Relaxed surfaces of TiSnRh (F-43m)

Miller indices refer to the conventional cell with roughly a = 6.2 Å. A slab's termination, or an adsorbate's site, needn't be the most stable one. Unless it was free, the lattice is the bulk crystal's, which may come from another functional.

A (311) slab (6 Rh, 6 Sn and 6 Ti atoms), relaxed in r2SCAN with the first 8 atoms held:
18
Lattice="4.3443 0 0 -2.1721 7.2041 0 0 0 25.3513" pbc="T T F"
Ti 0 3.93 10.592
Rh 0 1.31 11.055
Sn 2.172 5.894 11.518
Ti 2.172 0.655 12.444
Rh 0 5.239 12.907
Sn 0 2.62 13.37
Ti 2.172 4.584 14.296
Rh 2.172 1.965 14.76
Rh 2.172 0.746 7.532
Sn 0 5.434 7.973
Ti 0 0.15 8.813
Rh 2.172 4.677 9.171
Sn 2.172 2.095 9.749
Sn 0 6.567 15.251
Ti 0 1.122 16.097
Ti 0 3.864 16.052
Rh 2.172 5.42 16.461
Sn 2.172 2.741 17.418

A (331) slab (16 Rh, 16 Sn and 16 Ti atoms, net moment 1.8 μB), relaxed in r2SCAN with the first 16 atoms held:
48
Lattice="8.6885 0 0 2.1721 9.4681 0 0 0 25.9757" pbc="T T F"
Sn 4.344 3.987 11.578
Sn 8.689 3.987 11.578
Rh 2.172 2.492 11.931
Rh 6.516 2.492 11.931
Ti 4.344 0.997 12.283
Ti 8.689 0.997 12.283
Sn 2.172 7.475 12.988
Sn 6.516 7.475 12.988
Rh 4.344 5.98 13.34
Rh 8.689 5.98 13.34
Ti 2.172 4.485 13.693
Ti 6.516 4.485 13.693
Sn 2.172 1.495 14.397
Sn 6.516 1.495 14.397
Rh 0 0 14.75
Rh 4.344 0 14.75
Sn 4.346 3.063 7.296
Rh 2.101 1.744 7.967
Rh 6.601 1.759 7.981
Ti 4.354 0.282 8.342
Sn 6.575 6.42 8.731
Sn 2.117 6.398 8.911
Rh 8.69 4.782 9.085
Rh 4.336 5.005 9.063
Ti 8.678 1.903 9.537
Ti 2.323 3.482 9.524
Ti 6.371 3.537 9.518
Sn 2.207 0.391 10.29
Sn 6.481 0.385 10.297
Rh 6.52 8.381 10.47
Rh 2.171 8.457 10.518
Ti 4.356 6.939 10.899
Ti 8.663 6.871 10.851
Ti 4.353 8.148 14.981
Ti 8.68 8.15 14.968
Ti 2.176 6.599 15.78
Ti 6.511 6.555 15.818
Sn 4.286 4.855 15.889
Sn 8.746 4.877 15.91
Rh 6.52 3.554 15.994
Ti 4.412 2.028 16.303
Ti 8.623 2.035 16.299
Rh 2.168 3.325 16.259
Rh 4.354 7.207 17.129
Rh 8.677 7.272 17.115
Sn 2.197 8.899 17.476
Sn 6.488 8.902 17.482
Sn 2.174 1.449 18.141

A (100) slab (8 Rh, 8 Sn and 8 Ti atoms, net moment 1.4 μB), relaxed in r2SCAN:
24
Lattice="6.1437 0 0 0 6.1437 0 0 0 26.9874" pbc="T T F"
Rh 1.536 4.608 7.644
Sn 3.316 0.244 8.791
Sn 5.9 2.828 8.791
Ti 2.833 3.31 9.112
Ti 0.238 5.905 9.112
Rh 1.536 1.536 10.358
Rh 4.608 4.608 10.358
Ti 3.072 0 11.944
Ti 0 3.072 11.944
Sn 6.132 0.011 12
Sn 3.083 3.061 12
Rh 4.608 1.536 13.506
Rh 1.536 4.608 13.481
Ti 0 0 15.043
Sn 0.011 3.083 14.988
Ti 3.072 3.072 15.043
Sn 3.061 6.132 14.988
Rh 1.536 1.536 16.63
Rh 4.608 4.608 16.63
Ti 3.31 0.238 17.875
Ti 5.905 2.833 17.875
Sn 2.828 3.316 18.196
Sn 0.244 5.9 18.196
Rh 4.608 1.536 19.344

A (210) slab (16 Rh, 16 Sn and 16 Ti atoms, net moment 0.5 μB), relaxed in r2SCAN:
48
Lattice="6.1437 0 0 0 13.7377 0 0 0 25.6902" pbc="T T F"
Sn 4.032 4.735 7.927
Rh 4.505 2.191 8.229
Rh 1.345 9.092 8.345
Sn 3.039 0.019 8.454
Sn 5.99 6.863 8.586
Ti 6.02 0.252 8.953
Ti 2.845 7.113 9.071
Ti 1.486 11.631 9.18
Rh 1.718 4.95 9.293
Rh 4.814 11.844 9.391
Ti 3.194 2.684 10.124
Sn 0.162 2.921 10.126
Sn 3.3 9.749 10.083
Ti 0.061 9.476 10.243
Rh 1.569 0.669 10.71
Rh 4.591 7.537 10.831
Ti 0.031 5.563 11.437
Ti 3.218 12.454 11.419
Sn 3.111 5.433 11.527
Sn 0.085 12.365 11.585
Rh 4.669 3.417 12.143
Rh 1.624 10.296 12.098
Ti 0.034 1.392 12.818
Sn 3.108 1.373 12.797
Sn 0.036 8.243 12.893
Ti 3.106 8.225 12.872
Rh 1.598 6.2 13.547
Rh 4.696 13.058 13.592
Sn 3.157 10.99 14.105
Sn 0.039 4.184 14.163
Ti 3.103 4.053 14.253
Ti 0.147 10.9 14.271
Rh 1.519 2.08 14.859
Rh 4.64 8.947 14.98
Ti 3.133 0.141 15.447
Sn 3.234 6.695 15.564
Ti 0.122 6.932 15.567
Sn 0.228 13.605 15.607
Rh 1.742 11.51 16.299
Rh 4.79 4.667 16.397
Ti 4.558 11.723 16.511
Ti 5.917 2.503 16.619
Ti 2.948 9.364 16.738
Sn 2.918 2.753 17.104
Sn 6.111 9.597 17.236
Rh 4.417 0.525 17.346
Rh 1.433 7.425 17.461
Sn 0.96 4.882 17.763
